Relaxed structures from a DFT study of an adlayer of CH3C on Ru(0001)

They can include metastable forms and reference structures, such as a clean host or a free molecule. Learned potentials proposed many of the starting structures, and made any amorphous part.

A slab (C16H24Ru64), relaxed in rev-vdW-DF2 with the first 32 atoms held:
104
Lattice="10.8425 0 0 -5.4212 9.3898 0 0 0 25" pbc="T T F"
Ru 0 1.565 6
Ru 2.711 1.565 6
Ru 5.421 1.565 6
Ru 8.132 1.565 6
Ru -1.355 3.912 6
Ru 1.355 3.912 6
Ru 4.066 3.912 6
Ru 6.777 3.912 6
Ru -2.711 6.26 6
Ru 0 6.26 6
Ru 2.711 6.26 6
Ru 5.421 6.26 6
Ru -4.066 8.607 6
Ru -1.355 8.607 6
Ru 1.355 8.607 6
Ru 4.066 8.607 6
Ru 1.355 0.783 8.138
Ru 4.066 0.783 8.138
Ru 6.777 0.783 8.138
Ru 9.487 0.783 8.138
Ru 0 3.13 8.138
Ru 2.711 3.13 8.138
Ru 5.421 3.13 8.138
Ru 8.132 3.13 8.138
Ru -1.355 5.477 8.138
Ru 1.355 5.477 8.138
Ru 4.066 5.477 8.138
Ru 6.777 5.477 8.138
Ru -2.711 7.825 8.138
Ru 0 7.825 8.138
Ru 2.711 7.825 8.138
Ru 5.421 7.825 8.138
Ru -1.351 3.906 10.25
Ru 1.355 3.928 10.212
Ru 6.787 3.925 10.212
Ru 0.016 6.245 10.249
Ru -4.077 8.619 10.235
Ru 1.38 8.615 10.234
Ru 4.07 8.6 10.245
Ru 0.011 1.561 10.264
Ru 2.709 1.564 10.256
Ru 5.43 1.565 10.252
Ru 8.127 1.56 10.272
Ru 4.073 3.92 10.277
Ru -2.723 6.246 10.254
Ru 2.698 6.266 10.26
Ru 5.438 6.264 10.26
Ru -1.351 8.611 10.252
Ru 4.067 5.551 12.313
Ru 1.386 0.777 12.39
Ru 6.742 0.777 12.393
Ru 4.07 0.89 12.383
Ru 1.378 5.468 12.395
Ru 6.751 5.467 12.397
Ru -1.352 5.56 12.379
Ru -2.666 7.79 12.442
Ru -0.037 7.788 12.441
Ru 9.493 0.828 12.52
Ru -0.034 3.105 12.471
Ru 2.741 3.106 12.459
Ru 5.397 3.102 12.462
Ru 8.171 3.106 12.469
Ru 2.678 7.809 12.495
Ru 5.456 7.813 12.491
C 6.759 3.948 13.718
C 1.383 3.953 13.717
C -3.941 8.663 13.712
C 1.241 8.658 13.714
C 4.067 2.373 13.821
C -1.352 7.003 13.798
C 4.07 8.532 13.781
C -1.351 2.361 13.857
C 1.406 4.15 15.197
C 6.732 4.147 15.198
C -3.809 8.931 15.175
C 1.107 8.93 15.176
C 4.065 2.33 15.307
C -1.352 2.388 15.344
C -1.351 6.864 15.278
C 4.069 8.218 15.252
H -2.807 9.334 15.38
H 0.103 9.329 15.38
H 0.871 0.274 15.531
H 7.266 0.279 15.528
H 0.495 4.662 15.543
H 7.638 4.666 15.546
H 2.274 4.762 15.5
H 5.858 4.751 15.499
H 3.195 7.606 15.51
H 4.949 7.615 15.513
H -2.241 6.316 15.627
H -0.457 6.321 15.626
H 3.175 1.813 15.698
H 4.956 1.815 15.7
H 1.464 3.188 15.735
H 6.68 3.185 15.736
H 4.064 3.347 15.733
H -1.354 3.419 15.731
H -0.46 1.883 15.754
H 8.601 1.88 15.754
H -1.354 7.84 15.788
H -3.923 8.014 15.778
H 1.226 8.016 15.783
H 4.063 9.111 15.898

A slab (C20H30Ru64), relaxed in rev-vdW-DF2 with the first 32 atoms held:
114
Lattice="10.8425 0 0 -5.4212 9.3898 0 0 0 25" pbc="T T F"
Ru 0 1.565 6
Ru 2.711 1.565 6
Ru 5.421 1.565 6
Ru 8.132 1.565 6
Ru -1.355 3.912 6
Ru 1.355 3.912 6
Ru 4.066 3.912 6
Ru 6.777 3.912 6
Ru -2.711 6.26 6
Ru 0 6.26 6
Ru 2.711 6.26 6
Ru 5.421 6.26 6
Ru -4.066 8.607 6
Ru -1.355 8.607 6
Ru 1.355 8.607 6
Ru 4.066 8.607 6
Ru 1.355 0.783 8.138
Ru 4.066 0.783 8.138
Ru 6.777 0.783 8.138
Ru 9.487 0.783 8.138
Ru 0 3.13 8.138
Ru 2.711 3.13 8.138
Ru 5.421 3.13 8.138
Ru 8.132 3.13 8.138
Ru -1.355 5.477 8.138
Ru 1.355 5.477 8.138
Ru 4.066 5.477 8.138
Ru 6.777 5.477 8.138
Ru -2.711 7.825 8.138
Ru 0 7.825 8.138
Ru 2.711 7.825 8.138
Ru 5.421 7.825 8.138
Ru 0.006 1.579 10.21
Ru 2.717 1.569 10.222
Ru 5.421 1.559 10.182
Ru 4.072 3.891 10.25
Ru 6.774 3.906 10.247
Ru -2.698 6.253 10.223
Ru -0.008 6.28 10.245
Ru 2.703 6.26 10.25
Ru -4.077 8.605 10.248
Ru -1.34 8.595 10.241
Ru 1.346 8.596 10.234
Ru 8.132 1.574 10.252
Ru -1.355 3.913 10.273
Ru 1.349 3.911 10.26
Ru 5.426 6.265 10.257
Ru 4.074 8.588 10.287
Ru 1.403 0.769 12.424
Ru 4.031 0.753 12.407
Ru 6.8 0.755 12.411
Ru 9.455 0.763 12.449
Ru 5.452 3.144 12.434
Ru 2.675 3.195 12.374
Ru 8.155 3.157 12.408
Ru 5.36 7.75 12.404
Ru 0.042 7.813 12.382
Ru -2.743 7.881 12.432
Ru -0.002 3.087 12.504
Ru 1.393 5.458 12.469
Ru 6.737 5.453 12.456
Ru -1.347 5.509 12.595
Ru 2.771 7.896 12.554
Ru 4.076 5.436 12.683
C 0.027 1.458 13.746
C 5.409 1.531 13.702
C 0.135 6.376 13.749
C 2.735 0.031 13.803
C 8.099 0.151 13.838
C -1.398 3.855 13.785
C 2.575 4.559 13.835
C -2.85 6.366 13.772
C 5.591 4.544 13.87
C 4.118 7.103 13.872
C 0.089 1.314 15.222
C 5.361 1.454 15.182
C -3.018 6.549 15.236
C 0.31 6.708 15.196
C 2.763 0.085 15.287
C 8.052 0.272 15.316
C -1.43 3.823 15.276
C 2.41 4.261 15.285
C 5.75 4.366 15.334
H 1.368 6.929 15.394
H -3.924 7.143 15.422
C 4.176 7.147 15.36
H 0.246 0.259 15.478
H 5.37 0.409 15.518
H 6.656 3.774 15.53
H 1.353 4.053 15.503
H -0.268 7.605 15.474
H 2.748 1.123 15.644
H 7.898 1.322 15.598
H 4.452 1.923 15.576
H 2.983 3.365 15.579
H -0.824 1.624 15.726
H 0.919 1.89 15.655
H 6.207 1.951 15.661
H 8.693 3.089 15.675
H -0.448 3.583 15.699
H -1.7 4.794 15.687
H -2.17 7.071 15.69
H 4.886 7.899 15.74
H -3.511 8.967 15.747
H -1.755 9.002 15.694
H 4.902 3.841 15.785
H -3.146 5.614 15.783
H 4.482 6.185 15.771
H 3.196 7.363 15.805
H 1.805 9.081 15.753
H 3.55 9.344 15.804
H 2.725 5.087 15.942
H 5.876 5.301 15.883
H 0.005 5.895 15.874

A slab (C20H30Ru64), relaxed in rev-vdW-DF2 with the first 32 atoms held:
114
Lattice="10.8425 0 0 -5.4212 9.3898 0 0 0 25" pbc="T T F"
Ru 0 1.565 6
Ru 2.711 1.565 6
Ru 5.421 1.565 6
Ru 8.132 1.565 6
Ru -1.355 3.912 6
Ru 1.355 3.912 6
Ru 4.066 3.912 6
Ru 6.777 3.912 6
Ru -2.711 6.26 6
Ru 0 6.26 6
Ru 2.711 6.26 6
Ru 5.421 6.26 6
Ru -4.066 8.607 6
Ru -1.355 8.607 6
Ru 1.355 8.607 6
Ru 4.066 8.607 6
Ru 1.355 0.783 8.138
Ru 4.066 0.783 8.138
Ru 6.777 0.783 8.138
Ru 9.487 0.783 8.138
Ru 0 3.13 8.138
Ru 2.711 3.13 8.138
Ru 5.421 3.13 8.138
Ru 8.132 3.13 8.138
Ru -1.355 5.477 8.138
Ru 1.355 5.477 8.138
Ru 4.066 5.477 8.138
Ru 6.777 5.477 8.138
Ru -2.711 7.825 8.138
Ru 0 7.825 8.138
Ru 2.711 7.825 8.138
Ru 5.421 7.825 8.138
Ru 0.017 1.563 10.242
Ru 2.7 1.562 10.244
Ru -1.346 3.924 10.243
Ru 1.359 3.91 10.178
Ru 4.062 3.925 10.247
Ru 6.778 3.929 10.226
Ru -0.005 6.245 10.245
Ru 2.721 6.247 10.24
Ru -1.367 8.594 10.226
Ru 4.086 8.598 10.224
Ru 5.427 1.561 10.268
Ru 8.13 1.558 10.267
Ru -2.717 6.264 10.29
Ru 5.426 6.26 10.287
Ru -4.064 8.603 10.287
Ru 1.361 8.612 10.267
Ru 6.773 0.784 12.315
Ru 1.355 0.755 12.392
Ru 4.084 0.84 12.441
Ru 9.474 0.85 12.441
Ru -0.027 3.118 12.424
Ru 2.729 3.116 12.421
Ru 5.364 3.083 12.441
Ru 8.169 3.084 12.436
Ru -1.377 5.488 12.393
Ru 1.36 5.506 12.423
Ru 4.088 5.496 12.393
Ru 0.069 7.803 12.438
Ru 2.656 7.815 12.44
Ru 6.777 5.436 12.631
Ru -2.676 7.849 12.632
Ru 5.382 7.846 12.632
C 1.355 3.913 13.718
C -1.314 2.402 13.819
C 3.988 2.361 13.821
C 6.765 3.659 13.777
C -2.573 6.188 13.823
C 5.299 6.179 13.828
C 1.381 6.978 13.82
C -1.128 8.721 13.779
C 3.857 8.743 13.783
C -4.071 8.755 13.827
C 6.696 3.316 15.224
C 1.345 3.918 15.201
C -0.806 8.849 15.226
C 3.591 8.963 15.23
H 8.071 0.138 15.333
H 6.676 2.218 15.324
C 3.878 2.352 15.301
C -1.277 2.499 15.3
C 5.105 6.011 15.297
C -2.32 6.099 15.29
C 1.446 6.896 15.3
C -4.117 9.015 15.295
H 0.156 9.38 15.327
H 0.879 0.619 15.504
H 4.445 5.155 15.509
H -1.242 6.022 15.494
H 2.967 1.82 15.611
H 1.356 2.9 15.61
H -1.284 3.552 15.613
H 0.451 4.416 15.596
H 2.217 4.442 15.611
H 2.365 6.378 15.612
H 9.797 0.149 15.722
H -0.363 2.052 15.712
H 3.803 3.37 15.706
H 5.801 3.708 15.707
H -2.787 5.217 15.734
H 0.605 6.324 15.713
H -0.705 7.886 15.727
H -3.123 8.997 15.747
H 3.886 0.039 15.797
H 4.727 1.873 15.795
H 8.721 2.002 15.785
H 7.55 3.661 15.812
H 6.053 5.842 15.827
H 4.638 6.887 15.754
H -2.702 6.973 15.836
H 1.435 7.875 15.787
H 3.461 8.045 15.807
H -4.724 8.274 15.834

A slab (C20H30Ru64), relaxed in rev-vdW-DF2 with the first 32 atoms held:
114
Lattice="10.8425 0 0 -5.4212 9.3898 0 0 0 25" pbc="T T F"
Ru 0 1.565 6
Ru 2.711 1.565 6
Ru 5.421 1.565 6
Ru 8.132 1.565 6
Ru -1.355 3.912 6
Ru 1.355 3.912 6
Ru 4.066 3.912 6
Ru 6.777 3.912 6
Ru -2.711 6.26 6
Ru 0 6.26 6
Ru 2.711 6.26 6
Ru 5.421 6.26 6
Ru -4.066 8.607 6
Ru -1.355 8.607 6
Ru 1.355 8.607 6
Ru 4.066 8.607 6
Ru 1.355 0.783 8.138
Ru 4.066 0.783 8.138
Ru 6.777 0.783 8.138
Ru 9.487 0.783 8.138
Ru 0 3.13 8.138
Ru 2.711 3.13 8.138
Ru 5.421 3.13 8.138
Ru 8.132 3.13 8.138
Ru -1.355 5.477 8.138
Ru 1.355 5.477 8.138
Ru 4.066 5.477 8.138
Ru 6.777 5.477 8.138
Ru -2.711 7.825 8.138
Ru 0 7.825 8.138
Ru 2.711 7.825 8.138
Ru 5.421 7.825 8.138
Ru 2.722 1.569 10.246
Ru 5.435 1.557 10.204
Ru 8.115 1.58 10.235
Ru -1.368 3.923 10.246
Ru 4.071 3.909 10.225
Ru -2.701 6.247 10.226
Ru 2.707 6.262 10.231
Ru 5.431 6.257 10.243
Ru -4.063 8.604 10.246
Ru -1.375 8.603 10.244
Ru 1.363 8.614 10.239
Ru -0.007 1.576 10.263
Ru 1.356 3.921 10.252
Ru 6.804 3.894 10.27
Ru -0.006 6.254 10.266
Ru 4.079 8.602 10.252
Ru 2.638 3.121 12.347
Ru 0.011 7.884 12.349
Ru 4.028 0.732 12.449
Ru 5.401 3.163 12.443
Ru 4.117 5.458 12.422
Ru 6.716 5.45 12.443
Ru 2.73 7.85 12.369
Ru 5.42 7.92 12.367
Ru 9.491 0.719 12.468
Ru 6.77 0.788 12.473
Ru 8.201 3.097 12.516
Ru 0.057 3.16 12.479
Ru 1.4 5.513 12.511
Ru -2.731 7.868 12.467
Ru -1.368 5.499 12.584
Ru 1.365 0.811 12.693
C 5.332 1.56 13.738
C 2.831 6.348 13.708
C 0.072 6.433 13.72
C 8.163 1.478 13.782
C 1.435 2.562 13.834
C -1.29 3.878 13.821
C 5.374 4.639 13.815
C -2.863 6.313 13.775
C 5.311 9.276 13.843
C -2.605 9.304 13.888
C 0.125 6.918 15.131
C 5.262 1.496 15.219
C -3.121 6.212 15.233
C 3.022 6.585 15.168
H 0.689 7.863 15.186
C 8.168 1.362 15.267
C 1.722 2.908 15.254
C -1.169 3.848 15.307
C 5.268 4.538 15.295
C 5.217 9.026 15.306
H 1.47 3.963 15.436
H 4.083 6.745 15.366
C -2.564 9.214 15.37
H 2.794 2.794 15.473
H 7.559 5.171 15.51
H 6.796 6.744 15.485
H -0.876 7.132 15.504
H 2.497 7.479 15.53
H 7.686 0.425 15.591
H 5.486 0.485 15.59
H 4.263 1.768 15.571
H -0.659 2.944 15.647
H 4.329 4.041 15.579
H 5.783 8.131 15.597
H 4.184 8.841 15.609
H 9.18 1.371 15.669
H 5.951 2.176 15.714
H 6.096 3.952 15.719
H -0.597 4.705 15.677
H -3.305 8.514 15.749
H -1.588 8.867 15.727
H 7.646 2.191 15.756
H -2.14 3.868 15.816
H 5.29 5.506 15.807
H 2.692 5.729 15.782
H 0.6 6.21 15.83
H 0.184 0.475 15.909
H 2.653 0.782 15.862
H -2.337 6.594 15.898
H 1.17 2.297 15.991

A slab (C20H30Ru64), relaxed in rev-vdW-DF2 with the first 32 atoms held:
114
Lattice="10.8425 0 0 -5.4212 9.3898 0 0 0 25" pbc="T T F"
Ru 0 1.565 6
Ru 2.711 1.565 6
Ru 5.421 1.565 6
Ru 8.132 1.565 6
Ru -1.355 3.912 6
Ru 1.355 3.912 6
Ru 4.066 3.912 6
Ru 6.777 3.912 6
Ru -2.711 6.26 6
Ru 0 6.26 6
Ru 2.711 6.26 6
Ru 5.421 6.26 6
Ru -4.066 8.607 6
Ru -1.355 8.607 6
Ru 1.355 8.607 6
Ru 4.066 8.607 6
Ru 1.355 0.783 8.138
Ru 4.066 0.783 8.138
Ru 6.777 0.783 8.138
Ru 9.487 0.783 8.138
Ru 0 3.13 8.138
Ru 2.711 3.13 8.138
Ru 5.421 3.13 8.138
Ru 8.132 3.13 8.138
Ru -1.355 5.477 8.138
Ru 1.355 5.477 8.138
Ru 4.066 5.477 8.138
Ru 6.777 5.477 8.138
Ru -2.711 7.825 8.138
Ru 0 7.825 8.138
Ru 2.711 7.825 8.138
Ru 5.421 7.825 8.138
Ru 0.015 1.57 10.225
Ru 2.707 1.552 10.236
Ru -1.341 3.917 10.25
Ru 1.346 3.909 10.191
Ru 4.069 3.928 10.242
Ru 6.793 3.931 10.24
Ru 2.723 6.249 10.236
Ru -1.368 8.586 10.229
Ru 4.088 8.612 10.233
Ru 5.426 1.558 10.262
Ru 8.126 1.558 10.25
Ru -0.022 6.237 10.272
Ru -2.714 6.266 10.307
Ru 5.414 6.262 10.274
Ru -4.053 8.598 10.293
Ru 1.349 8.609 10.272
Ru 6.801 0.81 12.308
Ru 9.469 0.825 12.338
Ru 1.339 0.789 12.375
Ru 4.089 0.833 12.43
Ru 0.051 3.116 12.438
Ru 2.753 3.116 12.414
Ru 5.372 3.088 12.445
Ru 8.111 3.085 12.44
Ru 1.389 5.526 12.432
Ru 4.092 5.507 12.376
Ru 0.054 7.797 12.442
Ru 2.652 7.825 12.436
Ru -1.381 5.43 12.545
Ru -2.68 7.85 12.645
Ru 5.371 7.861 12.627
Ru 6.753 5.463 12.656
C 1.466 3.941 13.723
C 3.835 8.807 13.735
C 4.004 2.335 13.814
C -1.33 3.71 13.759
C 6.72 3.696 13.802
C 5.265 6.212 13.832
C 1.395 7.011 13.822
C -1.146 8.719 13.78
C -4.102 8.793 13.816
C -2.633 6.238 13.9
C 3.595 9.285 15.136
H 7.991 0.298 15.205
C -1.273 3.261 15.193
C 1.503 4.037 15.204
C -0.829 8.826 15.228
H 5.522 0.016 15.348
C 3.887 2.304 15.293
C 6.625 3.415 15.26
C 4.988 6.107 15.292
C 1.511 7.012 15.303
C -4.2 9.136 15.268
H 9.696 0.707 15.408
H 0.794 0.753 15.4
H 6.687 2.325 15.43
H 8.749 2.576 15.409
H -0.358 2.686 15.362
C -2.5 6.259 15.385
H 2.42 4.546 15.525
H 4.434 5.185 15.526
H 2.971 1.773 15.586
H 0.662 4.619 15.591
H 2.433 6.506 15.615
H 4.367 6.941 15.633
H 1.48 3.056 15.698
H 3.82 3.311 15.721
H 5.679 3.758 15.677
H -1.45 6.12 15.684
H -0.668 7.853 15.689
H 1.537 8.023 15.719
H 4.731 1.81 15.779
H 0.677 6.485 15.789
H -2.844 7.204 15.818
H -4.832 8.432 15.828
H -3.221 9.149 15.757
H -1.592 9.333 15.823
H 7.41 3.866 15.87
H -1.295 4.068 15.941
H -3.071 5.464 15.873
H 5.901 6.106 15.906
H 3.694 8.512 15.916

A slab (C22H33Ru64), relaxed in rev-vdW-DF2 with the first 32 atoms held:
119
Lattice="10.8425 0 0 -5.4212 9.3898 0 0 0 25" pbc="T T F"
Ru 0 1.565 6
Ru 2.711 1.565 6
Ru 5.421 1.565 6
Ru 8.132 1.565 6
Ru -1.355 3.912 6
Ru 1.355 3.912 6
Ru 4.066 3.912 6
Ru 6.777 3.912 6
Ru -2.711 6.26 6
Ru 0 6.26 6
Ru 2.711 6.26 6
Ru 5.421 6.26 6
Ru -4.066 8.607 6
Ru -1.355 8.607 6
Ru 1.355 8.607 6
Ru 4.066 8.607 6
Ru 1.355 0.783 8.138
Ru 4.066 0.783 8.138
Ru 6.777 0.783 8.138
Ru 9.487 0.783 8.138
Ru 0 3.13 8.138
Ru 2.711 3.13 8.138
Ru 5.421 3.13 8.138
Ru 8.132 3.13 8.138
Ru -1.355 5.477 8.138
Ru 1.355 5.477 8.138
Ru 4.066 5.477 8.138
Ru 6.777 5.477 8.138
Ru -2.711 7.825 8.138
Ru 0 7.825 8.138
Ru 2.711 7.825 8.138
Ru 5.421 7.825 8.138
Ru -0.011 1.578 10.235
Ru 2.712 1.552 10.234
Ru 5.421 1.581 10.244
Ru 1.345 3.906 10.199
Ru 4.073 3.913 10.236
Ru 2.712 6.26 10.245
Ru -1.361 8.593 10.223
Ru 8.138 1.565 10.253
Ru -1.344 3.915 10.263
Ru 6.794 3.927 10.258
Ru -0.024 6.235 10.283
Ru -2.712 6.274 10.284
Ru 5.425 6.258 10.261
Ru -4.047 8.598 10.263
Ru 1.367 8.599 10.264
Ru 4.077 8.611 10.253
Ru 1.324 0.826 12.323
Ru 6.715 0.756 12.314
Ru 4.065 5.481 12.327
Ru 4.095 0.836 12.448
Ru 2.763 3.098 12.427
Ru 1.378 5.513 12.444
Ru 0.056 7.797 12.45
Ru 9.476 0.758 12.454
Ru 0.046 3.138 12.468
Ru 5.368 3.124 12.478
Ru 2.672 7.785 12.505
Ru 8.119 3.113 12.552
Ru -1.391 5.443 12.579
Ru 6.756 5.476 12.611
Ru 5.404 7.847 12.575
Ru -2.669 7.86 12.593
C 8.039 1.439 13.635
C 1.49 3.925 13.737
C 5.245 6.204 13.745
C -4.068 8.813 13.724
C 4.063 2.343 13.848
C -1.283 3.808 13.829
C 1.347 6.986 13.849
C 4.01 8.641 13.827
C -1.168 8.714 13.789
C 6.681 3.84 13.852
C -2.681 6.291 13.891
C 7.312 0.974 14.848
H 6.288 1.353 14.787
H 1.846 9.275 14.842
C 1.386 0.127 15.04
H 2.286 0.742 15.055
H 0.536 0.81 15.141
C 4.63 5.991 15.079
H 3.713 6.573 15.124
C 1.611 3.928 15.218
H 4.337 4.944 15.185
C 4.09 2.349 15.34
C -1.183 3.396 15.272
C 6.693 3.823 15.341
C 1.287 6.88 15.333
C -0.977 8.749 15.264
C 4.073 8.771 15.334
H -0.345 2.703 15.402
C -2.789 6.427 15.378
H 2.571 4.358 15.517
H -0.07 9.301 15.521
H 9.566 0.432 15.643
H 8.778 2.85 15.602
H 1.56 2.912 15.633
H 0.365 6.364 15.641
H 7.618 4.226 15.737
H 0.837 4.515 15.71
H 2.118 6.297 15.744
H -2.746 7.471 15.677
H -0.853 7.75 15.674
H 4.952 8.266 15.736
H 7.733 1.283 15.821
H 4.924 1.776 15.755
H 3.187 1.929 15.795
H 6.58 2.832 15.773
H 4.187 3.356 15.757
H 5.898 4.416 15.781
H 7.101 6.058 15.758
H -1.794 9.22 15.818
H -1.987 5.904 15.925
H 1.293 7.848 15.852
H 3.209 8.348 15.858
H -4.02 8.862 15.931
H -1.034 4.229 15.978
H 5.248 6.277 15.951

A slab (C22H33Ru64), relaxed in rev-vdW-DF2 with the first 32 atoms held:
119
Lattice="10.8425 0 0 -5.4212 9.3898 0 0 0 25" pbc="T T F"
Ru 0 1.565 6
Ru 2.711 1.565 6
Ru 5.421 1.565 6
Ru 8.132 1.565 6
Ru -1.355 3.912 6
Ru 1.355 3.912 6
Ru 4.066 3.912 6
Ru 6.777 3.912 6
Ru -2.711 6.26 6
Ru 0 6.26 6
Ru 2.711 6.26 6
Ru 5.421 6.26 6
Ru -4.066 8.607 6
Ru -1.355 8.607 6
Ru 1.355 8.607 6
Ru 4.066 8.607 6
Ru 1.355 0.783 8.138
Ru 4.066 0.783 8.138
Ru 6.777 0.783 8.138
Ru 9.487 0.783 8.138
Ru 0 3.13 8.138
Ru 2.711 3.13 8.138
Ru 5.421 3.13 8.138
Ru 8.132 3.13 8.138
Ru -1.355 5.477 8.138
Ru 1.355 5.477 8.138
Ru 4.066 5.477 8.138
Ru 6.777 5.477 8.138
Ru -2.711 7.825 8.138
Ru 0 7.825 8.138
Ru 2.711 7.825 8.138
Ru 5.421 7.825 8.138
Ru -0.003 1.563 10.246
Ru 2.735 1.556 10.236
Ru 5.406 1.574 10.211
Ru 8.127 1.586 10.241
Ru -1.363 3.904 10.226
Ru 4.085 3.919 10.211
Ru 6.778 3.891 10.211
Ru 5.405 6.245 10.241
Ru 2.727 6.252 10.227
Ru -4.064 8.612 10.244
Ru -1.353 8.622 10.225
Ru 4.075 8.601 10.244
Ru 1.362 3.939 10.271
Ru -2.684 6.242 10.267
Ru 0.001 6.257 10.252
Ru 1.332 8.597 10.271
Ru 4.07 0.725 12.438
Ru 6.806 0.768 12.422
Ru 0.068 3.103 12.443
Ru 2.687 3.108 12.42
Ru 8.179 3.163 12.44
Ru 4.017 5.501 12.439
Ru 6.779 5.508 12.42
Ru -2.765 7.781 12.44
Ru 2.702 7.897 12.441
Ru 9.477 0.691 12.487
Ru 1.288 0.836 12.485
Ru 5.422 3.129 12.503
Ru -1.282 5.423 12.506
Ru 1.369 5.566 12.507
Ru -0.081 7.788 12.504
Ru 5.509 7.859 12.484
C 5.427 1.504 13.729
C 4.016 3.939 13.729
C 6.828 3.944 13.731
C 0.001 -0.001 13.817
C 8.049 0.075 13.817
C 1.458 2.384 13.816
C -1.268 3.807 13.768
C 0.006 6.258 13.828
C 2.766 6.386 13.766
C 6.753 6.932 13.813
C -1.484 8.582 13.765
C 5.262 1.389 15.192
C -1.049 3.589 15.226
C 7.001 3.867 15.196
C 3.982 4.134 15.192
C 2.846 6.698 15.222
C -1.785 8.493 15.222
C 0.001 -0.001 15.298
C 7.95 0.232 15.292
C 1.638 2.388 15.291
C 0.011 6.256 15.322
C 6.671 6.772 15.289
H -2.186 7.512 15.441
H 2.196 7.536 15.441
H 5.555 0.401 15.521
H 4.211 1.496 15.472
H -1.319 2.557 15.491
H 7.428 2.903 15.485
H 0 3.729 15.454
H 2.975 4.384 15.501
H 7.712 4.613 15.524
H 4.603 4.985 15.486
H 3.874 6.989 15.48
H -2.548 9.238 15.49
H 7.948 1.297 15.561
H 2.556 1.848 15.565
H 5.749 6.241 15.563
H 1.018 0.034 15.701
H 10.304 0.863 15.699
H 1.746 3.406 15.679
H 0.66 5.471 15.726
H -0.99 6.088 15.735
H -3.339 6.174 15.671
H 0.368 7.208 15.73
H 4.943 8.491 15.7
H 1.594 9.199 15.675
H 5.846 2.092 15.783
H 4.279 3.272 15.787
H 6.096 4.03 15.779
H 0.824 1.955 15.864
H -1.58 4.25 15.916
H 2.546 5.915 15.922
H -4.142 7.693 15.862
H -0.95 8.621 15.915
H 3.312 9.141 15.869

A slab (C22H33Ru64), relaxed in rev-vdW-DF2 with the first 32 atoms held:
119
Lattice="10.8425 0 0 -5.4212 9.3898 0 0 0 25" pbc="T T F"
Ru 0 1.565 6
Ru 2.711 1.565 6
Ru 5.421 1.565 6
Ru 8.132 1.565 6
Ru -1.355 3.912 6
Ru 1.355 3.912 6
Ru 4.066 3.912 6
Ru 6.777 3.912 6
Ru -2.711 6.26 6
Ru 0 6.26 6
Ru 2.711 6.26 6
Ru 5.421 6.26 6
Ru -4.066 8.607 6
Ru -1.355 8.607 6
Ru 1.355 8.607 6
Ru 4.066 8.607 6
Ru 1.355 0.783 8.138
Ru 4.066 0.783 8.138
Ru 6.777 0.783 8.138
Ru 9.487 0.783 8.138
Ru 0 3.13 8.138
Ru 2.711 3.13 8.138
Ru 5.421 3.13 8.138
Ru 8.132 3.13 8.138
Ru -1.355 5.477 8.138
Ru 1.355 5.477 8.138
Ru 4.066 5.477 8.138
Ru 6.777 5.477 8.138
Ru -2.711 7.825 8.138
Ru 0 7.825 8.138
Ru 2.711 7.825 8.138
Ru 5.421 7.825 8.138
Ru 2.731 1.556 10.238
Ru 5.419 1.568 10.238
Ru 8.119 1.582 10.238
Ru -1.365 3.908 10.245
Ru 4.08 3.92 10.21
Ru 6.785 3.882 10.239
Ru 5.425 6.241 10.236
Ru 2.726 6.257 10.236
Ru -4.064 8.612 10.239
Ru -1.362 8.614 10.213
Ru 4.079 8.6 10.221
Ru -0.004 1.564 10.267
Ru 1.36 3.93 10.271
Ru -2.687 6.236 10.269
Ru -0.012 6.257 10.255
Ru 1.333 8.61 10.256
Ru 2.707 7.875 12.312
Ru 4.051 0.734 12.432
Ru 9.501 0.705 12.44
Ru 2.678 3.107 12.43
Ru 4.031 5.492 12.404
Ru 6.785 5.492 12.445
Ru -2.771 7.78 12.432
Ru 1.282 0.841 12.513
Ru 6.758 0.775 12.468
Ru 0.08 3.132 12.464
Ru 5.399 3.148 12.545
Ru -1.29 5.447 12.512
Ru 1.363 5.559 12.492
Ru -0.063 7.824 12.478
Ru 5.501 7.86 12.474
Ru 8.173 3.104 12.59
C 3.979 3.978 13.74
C 2.775 6.419 13.663
C -1.49 8.585 13.744
C 8.159 1.339 13.795
C 5.345 1.515 13.759
C 1.432 2.4 13.837
C -1.224 3.895 13.806
C 6.798 3.965 13.812
C 0.053 6.313 13.815
C 6.748 6.949 13.816
C 5.366 9.379 13.826
C 2.983 7.016 15.019
H 4.047 7.246 15.12
H 2.415 7.949 15.09
C 5.128 1.466 15.225
C 3.855 4.276 15.188
C -1.775 8.477 15.2
C -0.024 0.061 15.308
C 8.104 1.032 15.253
C 1.583 2.429 15.316
C -0.973 3.889 15.266
C 6.921 3.946 15.288
C 0.204 6.449 15.3
C 6.656 6.834 15.294
H 8.514 0.041 15.432
H 4.056 1.494 15.436
H 2.851 4.655 15.376
H -2.133 7.475 15.413
H 0.075 4.102 15.455
H 4.53 5.087 15.476
H -2.569 9.185 15.475
H 7.095 1.011 15.649
H 2.406 1.776 15.64
H 7.682 4.649 15.603
H 5.724 6.33 15.585
H 0.591 7.444 15.553
H 1 0.075 15.693
H 5.506 0.538 15.658
H -0.496 0.978 15.652
H -1.184 2.918 15.721
H 7.266 2.98 15.651
H 1.815 3.433 15.674
H 0.908 5.716 15.713
H -3.367 6.236 15.703
H 5.585 2.289 15.771
H 6.017 4.213 15.836
H -1.54 4.633 15.834
H -0.733 6.323 15.847
H -4.145 7.774 15.831
H 4.867 8.629 15.803
H 8.666 1.709 15.907
H 0.703 2.13 15.875
H 4.02 3.433 15.865
H 2.691 6.412 15.887
H -0.938 8.641 15.881
